Relaxed point defects in MgHg3S4 (P-43m)

Each is one defect in a periodic cell, named by the atoms that it adds and removes. Nearby atoms may have rearranged, and its site needn't be the most stable one. Unless it was free, the lattice is the bulk crystal's, which may come from another functional.

One S vacancy (Hg18Mg6S23, charge +2), relaxed in r2SCAN+rVV10:
47
Lattice="-5.8302 -5.8302 5.8302 -5.8302 5.8302 5.8302 -5.8302 0 -11.6603" pbc="T T T"
S -7.253 -1.425 -10.181
S -7.262 1.347 -7.266
Hg -8.369 -2.583 -6.179
Mg -11.661 -0.023 -5.827
Mg -5.787 0.043 -5.809
Hg -8.781 2.838 -5.805
S -7.185 -1.377 -4.377
S -10.242 1.348 -4.42
S -4.407 1.431 -4.407
Hg -11.619 2.843 -2.962
Hg -8.718 0.025 -2.891
Hg -2.929 -0.001 -2.929
Hg -12.005 -2.571 -2.552
S -16.022 -1.438 -1.433
S -10.208 -1.372 -1.357
S -4.404 -1.394 -1.399
S -13.073 1.345 -1.434
S -7.241 1.449 -1.428
S -10.293 4.39 -1.41
Mg -5.861 0 -0.035
Hg -8.73 2.894 0.045
Hg -8.732 -2.923 0.066
Mg -11.624 0.05 0.058
S -13.087 -1.425 1.359
S -7.242 -1.388 1.408
S -4.469 1.417 1.379
S -7.241 4.444 1.407
S -10.205 1.41 1.451
Hg -5.845 -2.924 2.841
Hg -11.625 -2.909 2.912
Hg -3.024 0.027 2.853
Hg -11.571 2.911 2.918
Hg -5.852 2.913 2.885
Hg -8.704 -0.011 2.958
Hg -14.24 -0.361 3.261
S -7.252 -4.37 4.4
S -10.263 -1.383 4.414
S -4.448 -1.448 4.411
S -7.209 1.417 4.434
S -13.048 1.463 4.433
Mg -6.159 5.494 5.501
Hg -8.83 -2.939 5.797
Mg -11.648 0.022 5.844
Hg -8.732 2.913 5.805
S -7.26 -1.454 7.202
S -10.244 1.441 7.217
Hg -8.794 0.015 8.655

One S vacancy (Hg18Mg6S23, charge -2), loosely relaxed in r2SCAN+rVV10:
47
Lattice="-5.8302 -5.8302 5.8302 -5.8302 5.8302 5.8302 -5.8302 0 -11.6603" pbc="T T T"
Hg -8.792 -0.126 -8.412
S -7.239 1.495 -7.28
S -10.207 -1.638 -6.941
Mg -5.796 0.073 -5.941
Hg -8.659 2.93 -5.783
Mg -11.685 -0.058 -5.739
Hg -8.805 -3.355 -5.272
S -7.153 -1.339 -4.482
S -10.243 1.436 -4.419
S -13.057 -1.422 -4.278
Hg -11.685 -3.91 -3.883
Hg -2.959 0 -2.978
Hg -5.848 -2.868 -2.926
Hg -8.791 -0.123 -2.92
Hg -5.864 2.898 -2.945
Hg -11.581 2.991 -2.879
Hg -14.452 0.055 -2.802
S -10.366 -1.574 -1.62
S -10.102 4.691 -1.65
S -4.396 -1.396 -1.366
S -7.257 1.4 -1.415
S -12.975 1.508 -1.352
S -16.116 -1.284 -1.262
Hg -8.782 3.08 -0.179
Hg -8.767 -2.801 -0.146
Mg -11.548 -0.061 -0.119
Mg -5.812 0.045 0.043
Mg -0.235 0.019 0.044
S -10.214 1.483 1.314
S -10.22 -4.37 1.352
S -7.232 -1.396 1.428
S -12.996 -1.345 1.402
S -7.222 4.387 1.424
S -1.542 -1.443 1.489
S -4.391 1.367 1.54
Hg -14.587 0.559 2.441
Hg -8.79 0.059 2.88
Hg -5.826 -2.847 2.999
Hg -5.741 2.973 3.01
S -7.367 -4.38 4.4
S -10.251 -1.398 4.425
S -7.214 1.384 4.443
S -13.001 1.436 4.457
Mg -11.648 0.009 5.866
Hg -8.777 2.821 5.882
Hg -8.759 -2.838 5.971
S -10.28 1.385 7.35

One S vacancy (Hg18Mg6S23, charge +1, atomic moments summing to 0.5 μB), loosely relaxed in r2SCAN+rVV10:
47
Lattice="-5.8302 -5.8302 5.8302 -5.8302 5.8302 5.8302 -5.8302 0 -11.6603" pbc="T T T"
S -7.283 -1.402 -10.157
Hg -8.783 0.09 -8.63
S -7.137 1.444 -7.319
S -10.226 4.416 -7.195
Hg -8.542 -2.513 -6.051
Hg -8.715 2.783 -5.876
Mg -5.836 0.047 -5.814
S -13.04 -1.474 -4.422
S -10.217 1.328 -4.436
S -4.391 1.434 -4.429
S -7.228 -1.334 -4.328
Hg -11.3 -3.196 -3.365
Hg -11.63 2.818 -3.012
Hg -14.463 -0.084 -2.874
Hg -2.938 0.015 -2.889
Hg -8.785 0.026 -2.721
S -10.392 -1.441 -1.48
S -7.246 -4.317 -1.368
S -4.443 -1.406 -1.404
S -13.112 1.466 -1.356
S -7.221 1.484 -1.404
S -10.332 4.383 -1.4
Hg -8.852 -2.783 -0.031
Mg -11.702 0.007 0.019
Mg -5.862 0.006 -0.005
Hg -8.762 2.899 0.068
S -13.162 -1.391 1.395
S -7.261 -1.405 1.415
S -10.223 1.349 1.428
S -4.431 1.389 1.416
S -7.259 4.463 1.413
Hg -5.861 -3.017 2.777
Hg -11.625 -2.895 2.85
Hg -11.594 2.884 2.861
Hg -5.8 2.951 2.858
Hg -8.673 -0.02 3.019
Hg -14.339 -0.254 3.267
S -7.271 -4.361 4.439
S -10.297 -1.385 4.415
S -4.534 -1.433 4.373
S -7.223 1.492 4.434
Mg -6.072 5.639 5.669
Mg -11.664 0.048 5.848
Mg -5.893 0.002 5.829
Hg -8.828 -2.871 5.875
Hg -8.78 2.941 5.856
S -10.171 1.348 7.27

One S vacancy (Hg18Mg6S23, charge -1, atomic moments summing to 0.6 μB), relaxed in r2SCAN+rVV10:
47
Lattice="-5.8302 -5.8302 5.8302 -5.8302 5.8302 5.8302 -5.8302 0 -11.6603" pbc="T T T"
S -7.296 -1.391 -10.161
Hg -8.803 -0.119 -8.452
S -7.197 1.477 -7.316
S -10.204 -1.633 -6.985
Mg -5.824 0.031 -5.897
Mg -11.661 -0.056 -5.761
Hg -8.65 2.924 -5.821
Hg -8.889 -3.36 -5.333
S -7.222 -1.416 -4.488
S -4.426 1.461 -4.455
S -10.215 1.423 -4.427
S -13.013 -1.491 -4.317
Hg -11.441 -3.63 -3.604
Hg -5.839 -2.902 -2.933
Hg -8.767 -0.117 -2.889
Hg -2.965 0.041 -2.94
Hg -11.582 2.93 -2.878
Hg -14.441 -0.013 -2.84
S -10.373 -1.585 -1.61
S -10.143 4.649 -1.615
S -4.412 -1.4 -1.382
S -7.25 1.405 -1.423
S -16.099 -1.286 -1.275
S -13.035 1.492 -1.345
Hg -8.758 -2.825 -0.124
Mg -11.577 -0.057 -0.109
Hg -8.753 3.068 -0.148
Mg -5.822 0.036 0.043
Mg -0.16 0.047 0.062
S -10.206 1.464 1.307
S -7.232 -1.423 1.427
S -13.071 -1.296 1.412
S -7.231 4.436 1.433
S -4.404 1.373 1.547
Hg -14.762 0.481 2.472
Hg -11.714 -2.879 2.876
Hg -5.785 -2.894 2.946
Hg -8.764 0.063 2.882
Hg -5.784 2.989 2.996
S -7.306 -4.366 4.447
S -10.253 -1.388 4.418
S -13.079 1.407 4.379
S -7.207 1.392 4.454
Mg -11.671 0.035 5.828
Hg -8.808 -2.858 5.944
Hg -8.743 2.897 5.868
S -10.224 1.375 7.298

One Mg vacancy (Hg18Mg5S24, charge -1, atomic moments summing to 0.7 μB), relaxed in r2SCAN+rVV10:
47
Lattice="-5.8302 -5.8302 5.8302 -5.8302 5.8302 5.8302 -5.8302 0 -11.6603" pbc="T T T"
S -7.149 -1.322 -10.321
S -7.269 1.425 -7.244
Hg -8.817 3.013 -5.964
Hg -8.812 -3.024 -5.779
Mg -11.655 0.021 -5.833
Mg -5.853 -0.004 -5.845
S -10.383 -4.537 -4.552
S -7.266 -1.442 -4.442
S -10.234 1.446 -4.433
S -4.423 1.384 -4.411
Hg -11.592 -3.011 -2.991
Hg -11.694 2.975 -2.957
Hg -5.808 -2.896 -2.907
Hg -8.753 0.012 -2.933
Hg -2.825 0.114 -2.834
S -13.083 1.415 -1.463
S -10.263 -1.427 -1.43
S -4.4 -1.401 -1.411
S -7.227 1.399 -1.408
S -10.236 4.441 -1.423
Hg -8.747 -2.926 -0.003
Mg -11.676 0.005 -0.022
Mg -5.813 -0.005 0.025
Hg -8.731 2.939 -0.005
S -13.09 -1.397 1.401
S -7.224 -1.44 1.433
S -10.244 1.402 1.4
S -4.413 1.423 1.441
S -7.239 4.439 1.423
Hg -14.652 0.119 2.819
Hg -11.672 -2.888 2.888
Hg -2.864 -0.105 2.863
Hg -8.726 0.01 2.932
Hg -5.89 -3.031 2.985
Hg -5.719 3.012 2.965
S -10.228 -1.429 4.436
S -4.419 -1.423 4.416
S -13.066 1.392 4.405
S -7.225 1.45 4.41
S -7.112 -4.543 4.556
Hg -8.669 -3.009 5.759
Mg -11.642 0.003 5.839
Hg -8.678 2.979 5.902
S -7.234 -1.409 7.234
S -10.206 1.415 7.249
Hg -8.812 -0.179 8.811
S -10.398 -1.255 10.385

One interstitial S atom (Hg18Mg6S25, charge -2), loosely relaxed in r2SCAN+rVV10:
49
Lattice="-5.8302 -5.8302 5.8302 -5.8302 5.8302 5.8302 -5.8302 0 -11.6603" pbc="T T T"
Hg -8.652 -0.028 -8.676
S -10.23 -1.364 -7.192
S -7.304 1.481 -7.131
Hg -8.579 -2.938 -5.903
Hg -9.082 3.014 -5.896
Mg -5.811 0.147 -5.725
S -7.24 -1.292 -4.365
S -10.316 1.472 -4.418
S -10.129 -4.236 -4.265
S -13.082 -1.331 -4.273
S -4.29 1.329 -4.219
Hg -11.589 3.355 -3
Hg -5.797 -2.783 -2.88
Hg -8.884 -0.013 -2.91
Hg -11.681 -2.911 -2.807
Hg -2.487 -0.127 -2.847
Hg -5.781 2.633 -2.597
S -12.798 1.78 -1.584
S -4.264 -1.397 -1.423
S -10.176 4.741 -1.414
S -7.179 -4.221 -1.276
S -10.346 -1.316 -1.285
S -7.379 1.269 -1.237
S -14.429 -0.468 -0.484
Mg -16.995 0.029 -0.087
Hg -9.041 2.928 -0.111
Mg -5.809 -0.134 -0.028
Mg -12.004 0.027 -0.004
Hg -8.91 -2.886 0.105
S -1.312 -1.135 1.239
S -4.283 1.255 1.239
S -7.306 4.321 1.166
S -10.425 1.42 1.371
S -7.29 -1.37 1.459
S -12.721 -1.515 1.815
Hg -6.087 2.356 2.502
Hg -5.767 -2.83 2.849
Hg -9.108 -0.12 2.834
Hg -14.258 0.094 2.885
S -5.333 4.134 4.023
S -7.408 1.166 4.358
S -7.008 -4.379 4.466
S -10.213 -1.491 4.613
Hg -8.488 -2.894 5.85
Hg -8.462 2.947 5.783
Mg -5.879 0.005 5.861
Mg -11.642 0.056 5.86
S -10.157 1.495 7.2
Hg -9.217 -0.271 8.747

One interstitial S atom (Hg18Mg6S25, charge -1, atomic moments summing to 0.7 μB), loosely relaxed in r2SCAN+rVV10:
49
Lattice="-5.8302 -5.8302 5.8302 -5.8302 5.8302 5.8302 -5.8302 0 -11.6603" pbc="T T T"
Hg -8.542 -0.057 -8.813
S -10.155 -1.337 -7.278
S -7.182 1.363 -7.195
Hg -8.74 -2.901 -5.802
Mg -5.799 0.017 -5.712
Hg -8.782 2.64 -5.655
S -12.97 -1.421 -4.4
S -10.187 -4.353 -4.311
S -7.237 -1.406 -4.341
S -10.317 1.304 -4.301
S -4.408 1.41 -4.26
Hg -2.638 0.027 -2.951
Hg -11.569 3.169 -2.986
Hg -11.589 -2.902 -2.808
Hg -5.811 -2.928 -2.794
Hg -8.735 -0.09 -2.789
Hg -5.715 2.796 -2.542
S -4.393 -1.282 -1.499
S -12.986 1.685 -1.532
S -10.22 4.562 -1.393
S -10.364 -1.327 -1.258
S -7.22 -4.361 -1.225
S -7.327 1.347 -1.239
S -14.742 -0.872 -0.582
Mg -17.094 0.013 -0.213
Mg -12.144 -0.104 -0.026
Mg -5.835 -0.07 0.045
Hg -9.064 2.81 0.027
Hg -8.865 -2.9 0.081
S -7.408 4.25 1.276
S -10.54 1.296 1.386
S -4.323 1.306 1.368
S -7.294 -1.391 1.474
S -12.932 -1.607 1.751
Hg -8.939 -0.012 2.848
Hg -5.794 -2.869 2.933
Hg -14.381 0.048 2.944
Hg -5.81 2.641 2.886
S -7.3 1.331 4.396
S -7.168 -4.33 4.492
S -10.234 -1.315 4.624
Hg -8.632 3.113 5.671
Mg -5.81 -0.019 5.789
Hg -8.692 -2.887 5.865
Mg -11.672 0.021 6.1
S -7.027 4.561 7.013
S -10.157 1.689 7.116
Hg -8.574 0.213 8.525
S -10.97 -0.87 9.138

One interstitial Mg atom (Hg18Mg7S24, charge +2), loosely relaxed in r2SCAN+rVV10:
49
Lattice="-5.8302 -5.8302 5.8302 -5.8302 5.8302 5.8302 -5.8302 0 -11.6603" pbc="T T T"
S -7.195 -1.366 -10.244
S -7.29 1.311 -7.202
Hg -8.698 -2.975 -6.193
Hg -8.775 2.93 -5.921
Mg -11.606 -5.763 -5.779
Mg -5.875 -0.072 -5.783
S -10.272 1.447 -4.469
S -7.306 -1.541 -4.351
S -4.457 1.293 -4.351
S -10.129 -4.348 -4.337
Hg -8.708 0.289 -2.957
Hg -11.97 -2.969 -2.922
Mg -8.726 -2.929 -2.936
Hg -11.68 2.921 -2.935
Hg -2.812 -0.024 -2.844
S -7.32 -4.346 -1.536
S -10.146 -1.527 -1.524
S -13.012 1.289 -1.506
S -4.363 -1.407 -1.366
S -7.187 1.445 -1.4
S -10.283 4.359 -1.354
Mg -11.588 -0.079 -0.08
Mg -5.834 -0.021 -0.005
Hg -8.688 2.913 0.044
Hg -8.769 -2.991 0.293
S -13.009 -1.476 1.327
S -10.176 1.306 1.344
S -7.225 -1.416 1.425
S -4.461 1.428 1.398
S -7.22 4.466 1.382
Hg -2.967 -0.006 2.826
Hg -5.819 -2.957 2.905
Hg -11.592 -2.891 2.912
Hg -14.559 -0.349 2.9
Hg -11.285 2.882 2.885
Hg -5.827 2.96 2.905
Hg -8.672 -0.015 2.984
S -10.275 -1.358 4.413
S -4.429 -1.404 4.387
S -7.193 1.43 4.417
S -7.207 -4.392 4.464
Hg -8.823 -2.935 5.777
Mg -5.825 -0.018 5.826
Mg -11.707 0.071 5.771
Hg -8.651 2.905 5.868
S -7.281 -1.42 7.184
S -10.264 1.439 7.181
Hg -8.83 -0.037 8.649
S -10.268 -1.359 10.257

One interstitial Mg atom (Hg18Mg7S24, charge +1, atomic moments summing to 0.7 μB), relaxed in r2SCAN+rVV10:
49
Lattice="-5.8302 -5.8302 5.8302 -5.8302 5.8302 5.8302 -5.8302 0 -11.6603" pbc="T T T"
S -7.189 -1.359 -10.253
S -7.293 1.292 -7.196
Hg -8.69 -2.976 -6.171
Hg -8.769 2.926 -5.913
Mg -11.603 -5.752 -5.78
Mg -5.886 -0.086 -5.77
S -10.287 1.453 -4.482
S -10.138 -4.345 -4.34
S -7.313 -1.544 -4.343
S -4.46 1.272 -4.344
Hg -11.968 -2.962 -2.915
Mg -8.727 -2.941 -2.935
Hg -8.717 0.29 -2.947
Hg -11.675 2.918 -2.924
Hg -2.819 -0.034 -2.849
S -7.315 -4.342 -1.527
S -10.141 -1.537 -1.529
S -13.008 1.269 -1.514
S -7.173 1.452 -1.385
S -4.351 -1.397 -1.345
S -10.296 4.352 -1.339
Mg -11.575 -0.089 -0.093
Mg -5.819 -0.009 0.005
Hg -8.696 2.911 0.043
Hg -8.778 -2.987 0.288
S -12.994 -1.481 1.308
S -10.172 1.288 1.34
S -7.208 -1.406 1.428
S -4.448 1.437 1.405
S -7.207 4.475 1.38
Hg -2.96 -0.016 2.835
Hg -5.819 -2.955 2.903
Hg -11.605 -2.897 2.9
Hg -14.559 -0.347 2.901
Hg -11.302 2.885 2.883
Hg -5.824 2.967 2.904
Hg -8.68 -0.021 2.972
S -10.281 -1.353 4.414
S -4.444 -1.394 4.379
S -7.201 1.438 4.407
S -7.207 -4.392 4.461
Hg -8.823 -2.929 5.769
Mg -5.834 -0.006 5.811
Mg -11.706 0.081 5.767
Hg -8.649 2.908 5.872
S -7.288 -1.41 7.161
S -10.263 1.438 7.18
Hg -8.821 -0.043 8.653
S -10.275 -1.351 10.257

One interstitial Hg atom (Hg19Mg6S24, charge +2), loosely relaxed in r2SCAN+rVV10:
49
Lattice="-5.8302 -5.8302 5.8302 -5.8302 5.8302 5.8302 -5.8302 0 -11.6603" pbc="T T T"
S -7.22 1.375 -7.252
Hg -8.765 -1.541 -5.777
Mg -5.744 0.041 -5.806
Hg -8.666 2.878 -5.811
S -10.229 1.381 -4.383
S -7.083 -1.261 -4.179
S -10.454 -4.861 -4.11
Hg -11.564 3.116 -3.129
Hg -11.673 -2.884 -2.995
Hg -14.486 -0.162 -2.973
Hg -3.079 -0.04 -2.895
Hg -8.846 0.17 -2.6
S -4.589 -1.506 -1.543
S -12.878 1.282 -1.497
S -7.091 1.479 -1.457
S -10.188 -1.573 -1.429
S -16.042 -1.405 -1.352
S -10.332 4.175 -1.219
Hg -8.513 -2.829 0.036
Mg -11.544 -0.164 -0.004
Mg -5.802 -0.035 -0.027
Hg -14.581 1.274 0.132
Hg -8.51 2.802 0.131
S -10.134 -4.348 1.324
S -10.048 1.193 1.343
S -4.503 1.483 1.38
S -7.251 4.524 1.423
S -7.035 -1.473 1.514
S -1.634 -1.474 1.473
S -13.157 -1.326 1.46
Hg -11.576 -2.855 2.719
Hg -11.578 2.576 2.657
Hg -5.893 -3.378 2.873
Hg -3.029 0.176 2.885
Hg -5.831 3.053 2.909
Hg -8.504 -0.092 3.027
Hg -14.503 -0.279 3.452
S -10.239 -1.398 4.335
S -4.636 -1.36 4.298
S -12.98 1.405 4.406
S -7.235 1.548 4.428
S -7.335 -4.533 4.487
Hg -8.898 2.972 5.715
Hg -8.836 -2.908 5.761
Mg -11.584 -0.033 5.818
Mg -5.911 0.107 5.826
Mg -6.013 5.63 5.864
S -7.21 -1.488 7.139
S -10.128 1.31 7.223

One interstitial Hg atom (Hg19Mg6S24, charge +1, atomic moments summing to 0.7 μB), relaxed in r2SCAN+rVV10:
49
Lattice="-5.8302 -5.8302 5.8302 -5.8302 5.8302 5.8302 -5.8302 0 -11.6603" pbc="T T T"
S -7.287 1.393 -7.227
Mg -5.843 0.003 -5.858
Hg -8.714 3.003 -5.8
Hg -9.053 -2.348 -5.702
S -10.207 1.381 -4.499
S -4.39 1.366 -4.462
S -10.467 -4.408 -4.385
S -7.208 -1.335 -4.369
Hg -11.696 2.914 -3.156
Hg -11.861 -2.829 -2.876
Hg -2.975 -0.077 -2.901
Hg -8.738 0.142 -2.867
Hg -14.559 0.038 -2.794
S -10.039 -1.611 -1.579
S -4.517 -1.487 -1.489
S -12.833 1.316 -1.499
S -7.196 1.447 -1.403
S -10.37 4.249 -1.363
Mg -11.369 -0.221 -0.188
Mg -5.825 -0.033 -0.038
Hg -8.657 -2.933 0.116
Hg -8.664 2.909 0.075
Hg -13.63 1.095 1.012
S -10.17 1.308 1.336
S -12.903 -1.463 1.35
S -7.2 -1.391 1.439
S -1.506 -1.409 1.358
S -4.418 1.395 1.352
S -7.219 4.429 1.439
Hg -5.927 -3.106 2.817
Hg -11.657 2.776 2.786
Hg -11.544 -2.96 2.932
Hg -2.915 0.047 2.891
Hg -5.778 2.879 2.874
Hg -8.692 0.011 2.961
Hg -14.834 0.1 3.401
S -4.605 -1.362 4.26
S -7.308 -4.468 4.4
S -10.205 -1.418 4.41
S -7.248 1.485 4.41
S -4.433 4.408 4.42
S -12.984 1.391 4.493
Hg -8.714 -2.914 5.831
Mg -5.894 0.043 5.796
Hg -8.843 2.915 5.776
Mg -5.891 5.794 5.791
Mg -11.595 -0.068 5.862
S -7.291 -1.351 7.217
S -10.196 1.357 7.249

S in place of one Mg atom (Hg18Mg5S25, charge +2), relaxed in r2SCAN+rVV10:
48
Lattice="-5.8302 -5.8302 5.8302 -5.8302 5.8302 5.8302 -5.8302 0 -11.6603" pbc="T T T"
Hg -8.892 0.25 -8.565
S -10.215 -1.432 -7.207
S -7.194 1.438 -7.242
Hg -8.725 -2.978 -5.771
Mg -5.855 0.009 -5.802
Hg -8.713 2.97 -5.833
S -10.243 1.407 -4.497
S -13.027 -1.463 -4.434
S -7.264 -1.398 -4.417
S -4.444 1.435 -4.399
S -10.206 -4.367 -4.335
Hg -3.111 -0.225 -3.088
Hg -11.563 -2.88 -2.873
Hg -5.911 -2.937 -2.947
Hg -14.473 -0.056 -2.869
Hg -8.776 -0.014 -2.934
Hg -5.874 2.902 -2.884
Hg -11.359 2.81 -2.808
S -13.054 1.482 -1.468
S -4.499 -1.41 -1.39
S -10.257 -1.342 -1.362
S -7.287 1.4 -1.416
S -10.238 4.484 -1.392
Hg -8.798 -2.936 -0.049
Mg -5.966 -0.051 0.012
S -0.347 0 -0.033
Mg -11.695 0.058 0.015
Hg -8.765 2.895 -0.021
S -1.45 -1.182 1.156
S -13.053 -1.405 1.418
S -4.486 1.33 1.372
S -10.261 1.443 1.427
S -7.238 4.413 1.393
S -7.301 -1.491 1.467
Hg -5.584 -2.778 2.753
Hg -14.534 0.006 2.898
Hg -8.8 -0.017 2.884
Hg -5.853 2.922 2.895
S -4.341 4.316 4.291
S -10.265 -1.418 4.423
S -13.076 1.422 4.439
S -7.23 1.382 4.374
S -7.291 -4.642 4.611
Hg -8.907 2.742 5.581
Mg -11.671 0.015 5.827
Mg -5.859 -0.019 5.811
Hg -8.926 -2.79 6.041
S -10.193 1.35 7.264

S in place of one Mg atom (Hg18Mg5S25, charge +4), loosely relaxed in r2SCAN+rVV10:
48
Lattice="-5.8302 -5.8302 5.8302 -5.8302 5.8302 5.8302 -5.8302 0 -11.6603" pbc="T T T"
Hg -9.008 0.272 -8.428
S -7.241 1.462 -7.244
Hg -8.733 -2.969 -5.848
Mg -5.926 -0.004 -5.795
Hg -8.631 2.809 -5.564
S -12.78 4.67 -4.667
S -10.343 -4.651 -4.586
S -10.276 1.337 -4.456
S -7.326 -1.457 -4.426
S -4.48 1.431 -4.43
Hg -3.162 -0.22 -3.131
Hg -11.644 -3.01 -3.019
Hg -14.447 0.181 -2.984
Hg -8.723 -0.057 -2.853
Hg -5.844 2.918 -2.902
Hg -11.301 2.754 -2.732
S -10.293 -1.502 -1.511
S -4.48 -1.367 -1.381
S -13.033 1.438 -1.409
S -7.283 1.448 -1.443
S -10.261 4.471 -1.341
S -16.218 -1.167 -1.176
Hg -8.816 -2.979 -0.071
Mg -11.599 -0.027 -0.056
Mg -5.949 0.03 0.007
Hg -8.707 2.906 0.044
S -13.035 -1.367 1.385
S -7.341 -1.448 1.364
S -10.239 1.42 1.391
S -7.203 4.494 1.407
S -4.52 1.398 1.483
Hg -5.621 -2.673 2.623
Hg -11.678 2.906 2.843
Hg -8.729 0.033 2.864
Hg -5.995 2.979 2.945
Hg -14.498 -0.158 2.998
S -13.107 1.447 4.345
S -10.25 -1.375 4.355
S -7.199 1.387 4.436
S -4.467 -1.49 4.459
S -6.949 -4.655 4.662
Hg -8.922 2.754 5.525
Mg -11.689 0.047 5.732
S -5.889 5.802 5.783
Mg -5.905 -0.09 5.867
Hg -9.096 -2.707 6.074
S -10.247 1.381 7.218
S -7.307 -1.485 7.285

S in place of one Mg atom (Hg18Mg5S25, charge -2), relaxed in r2SCAN+rVV10:
48
Lattice="-5.8302 -5.8302 5.8302 -5.8302 5.8302 5.8302 -5.8302 0 -11.6603" pbc="T T T"
Hg -8.386 -0.012 -8.93
S -10.023 -1.202 -7.204
S -7.098 1.392 -7.214
S -10.369 4.352 -7.024
Hg -8.746 2.827 -5.952
Mg -11.624 0.009 -5.786
Mg -5.754 -0.043 -5.773
Hg -8.864 -2.97 -5.708
S -10.42 -4.524 -4.559
S -12.887 4.347 -4.557
S -7.219 -1.458 -4.412
S -10.192 1.365 -4.353
S -4.304 1.208 -4.258
S -12.991 -1.269 -4.195
Hg -11.419 -2.955 -2.921
Hg -8.714 -0.072 -2.877
Hg -11.816 2.813 -2.944
Hg -2.836 -0.608 -2.755
Hg -14.737 -0.109 -2.623
S -7.172 1.413 -1.484
S -10.297 4.364 -1.449
S -4.577 -1.686 -1.296
S -10.188 -1.441 -1.294
S -13.103 1.385 -1.308
Mg -5.737 0.069 -0.073
Hg -8.783 2.851 -0.138
Mg -11.682 -0.05 0.045
Hg -8.728 -3.01 0.212
S -7.224 -1.257 1.3
S -7.173 4.187 1.328
S -13.062 -1.494 1.428
S -10.256 1.393 1.393
S -4.266 1.407 1.368
Hg -14.737 -0.05 2.726
Hg -11.495 -2.92 2.883
Hg -5.578 -2.569 2.909
Hg -8.717 0.003 2.925
Hg -11.799 2.729 2.918
Hg -5.628 2.837 2.985
S -7.708 -3.471 3.937
S -10.376 -1.224 4.437
S -13.257 1.318 4.424
S -7.227 1.384 4.453
S -7.098 -5.3 4.665
Mg -11.798 0.065 5.909
Hg -8.772 -2.537 6.048
Hg -8.717 2.812 6.066
S -10.327 1.36 7.393

S in place of one Mg atom (Hg18Mg5S25, charge +3, atomic moments summing to 0.7 μB), loosely relaxed in r2SCAN+rVV10:
48
Lattice="-5.8302 -5.8302 5.8302 -5.8302 5.8302 5.8302 -5.8302 0 -11.6603" pbc="T T T"
Hg -8.993 0.253 -8.408
S -10.268 -1.497 -7.167
S -7.254 1.515 -7.241
Mg -5.881 0.049 -5.835
Hg -8.677 -2.963 -5.737
Hg -8.7 2.894 -5.629
S -10.285 1.342 -4.478
S -7.254 -1.364 -4.421
S -4.422 1.413 -4.424
S -10.16 -4.377 -4.329
S -13.139 -1.443 -4.324
Hg -3.061 -0.188 -3.052
Hg -5.875 -2.903 -2.964
Hg -11.579 -2.899 -2.935
Hg -8.741 -0.03 -2.88
Hg -14.561 0.106 -2.863
Hg -5.85 2.874 -2.938
Hg -11.34 2.792 -2.795
S -10.265 -1.392 -1.399
S -4.484 -1.397 -1.395
S -7.278 1.436 -1.427
S -13.058 1.478 -1.438
S -10.267 4.486 -1.392
Hg -8.784 -2.937 -0.039
Mg -11.681 0.025 -0.012
Mg -5.942 -0.014 -0.009
Hg -8.784 2.894 -0.019
S -7.237 4.428 1.349
S -13.066 -1.372 1.428
S -7.302 -1.449 1.422
S -4.45 1.332 1.416
S -10.274 1.433 1.405
Hg -5.58 -2.724 2.671
Hg -5.99 2.865 2.832
Hg -8.796 0.008 2.86
Hg -14.524 0.002 2.97
S -10.252 -1.439 4.369
S -7.231 1.341 4.392
S -13.057 1.454 4.416
S -7.081 -4.776 4.492
S -4.621 4.465 4.482
Hg -8.828 2.821 5.593
S -5.987 5.688 5.663
Mg -11.661 0.001 5.762
Mg -5.925 -0.09 5.852
Hg -9 -2.728 6.073
S -7.074 4.526 6.88
S -10.214 1.374 7.201

S in place of one Mg atom (Hg18Mg5S25, charge +1, atomic moments summing to 0.7 μB), relaxed in r2SCAN+rVV10:
48
Lattice="-5.8302 -5.8302 5.8302 -5.8302 5.8302 5.8302 -5.8302 0 -11.6603" pbc="T T T"
S -7.143 1.419 -7.335
S -10.24 -1.429 -7.182
Mg -5.819 0.012 -5.871
Hg -8.591 2.959 -5.928
Hg -8.658 -2.944 -5.773
S -10.196 1.424 -4.559
S -10.11 -4.47 -4.492
S -12.992 -1.489 -4.447
S -7.204 -1.363 -4.441
S -4.448 1.436 -4.436
Hg -3.142 -0.199 -3.051
Hg -11.417 -3.001 -3.03
Hg -8.767 -0.008 -2.973
Hg -14.399 -0.133 -2.858
Hg -5.819 2.894 -2.853
Hg -11.275 2.777 -2.809
S -13.003 1.494 -1.495
S -15.944 -1.361 -1.363
S -10.261 -1.372 -1.437
S -4.564 -1.44 -1.385
S -7.289 1.4 -1.427
S -10.171 4.488 -1.427
Hg -8.798 -2.91 -0.061
Mg -11.675 0.029 -0.028
Mg -5.957 -0.014 0.03
S -0.728 -0.031 0.027
Hg -8.73 2.912 0.013
S -1.742 -1.292 1.258
S -12.982 -1.431 1.414
S -10.258 1.418 1.399
S -7.311 -1.468 1.467
S -4.591 1.416 1.461
S -7.25 4.395 1.459
Hg -5.558 -2.74 2.724
Hg -14.467 0.043 2.84
Hg -8.782 0.024 2.923
Hg -11.739 2.865 2.864
Hg -3.072 0.211 3.058
Hg -5.751 3.089 3.08
S -7.243 1.438 4.387
S -10.272 -1.38 4.451
S -13.065 1.42 4.462
S -7.574 -4.625 4.61
Hg -8.967 2.713 5.658
Mg -5.884 0.009 5.806
Mg -11.712 -0.005 5.872
Hg -8.938 -2.811 6.05
S -10.232 1.288 7.33
